Relaxed crystal structures

CuTe2Cl (P21), relaxed in r2SCAN+rVV10:
{"group": "P2_1", "cell": {"a": 8.274, "b": 4.763, "c": 6.215, "beta": 113.64}, "sites": [["Cu", "2a", 0.3235, 0, 1.0054], ["Te", "2a", 0.2211, 0.373, 0.212], ["Te", "2a", 0.0837, 0.6462, 0.7749], ["Cl", "2a", 0.5673, 0.7308, 0.2371]]}

CuTe2F (P21), relaxed in r2SCAN+rVV10:
{"group": "P2_1", "cell": {"a": 7.695, "b": 4.692, "c": 5.901, "beta": 120.03}, "sites": [["Cu", "2a", 0.3454, 0, 0.0273], ["Te", "2a", 0.2621, 0.3622, 0.2617], ["Te", "2a", 0.0808, 0.6251, 0.7675], ["F", "2a", 0.5692, 0.7009, 0.204]]}

CuTeCl (C2), relaxed in r2SCAN+rVV10:
{"group": "C2", "cell": {"a": 22.349, "b": 5.097, "c": 8.786, "beta": 139.51}, "sites": [["Cu", "4c", 0.8682, 0, 0.0005], ["Cu", "2a", 0, 0.7804, 0], ["Cu", "2a", 0, 0.2861, 0], ["Te", "4c", 0.8679, 0.3447, 0.2078], ["Te", "4c", 0.7462, 0.6531, 0.7936], ["Cl", "4c", 1.0104, 0.784, 0.2625], ["Cl", "4c", 0.8542, 0.263, 0.7515]]}

CuTe2Cl (P21212), relaxed in r2SCAN+rVV10:
{"group": "P2_12_12", "cell": {"a": 4.768, "b": 11.564, "c": 8.258}, "sites": [["Cu", "2a", 0, 0, 0.4675], ["Cu", "2b", 0, 0.5, 0.1781], ["Te", "4c", 0.3681, 0.1078, 0.3017], ["Te", "4c", 0.1432, 0.1071, 0.9928], ["Cl", "4c", 0.7426, 0.1171, 0.6433]]}

CuTe2Cl (Pcca), relaxed in r2SCAN+rVV10:
{"group": "Pcca", "cell": {"a": 5.066, "b": 8.038, "c": 10.438}, "sites": [["Cu", "4c", 0, 0.3349, 0.25], ["Te", "8f", 0.3436, 0.1616, 0.3633], ["Cl", "4e", 0.25, 0.5, 0.117]]}
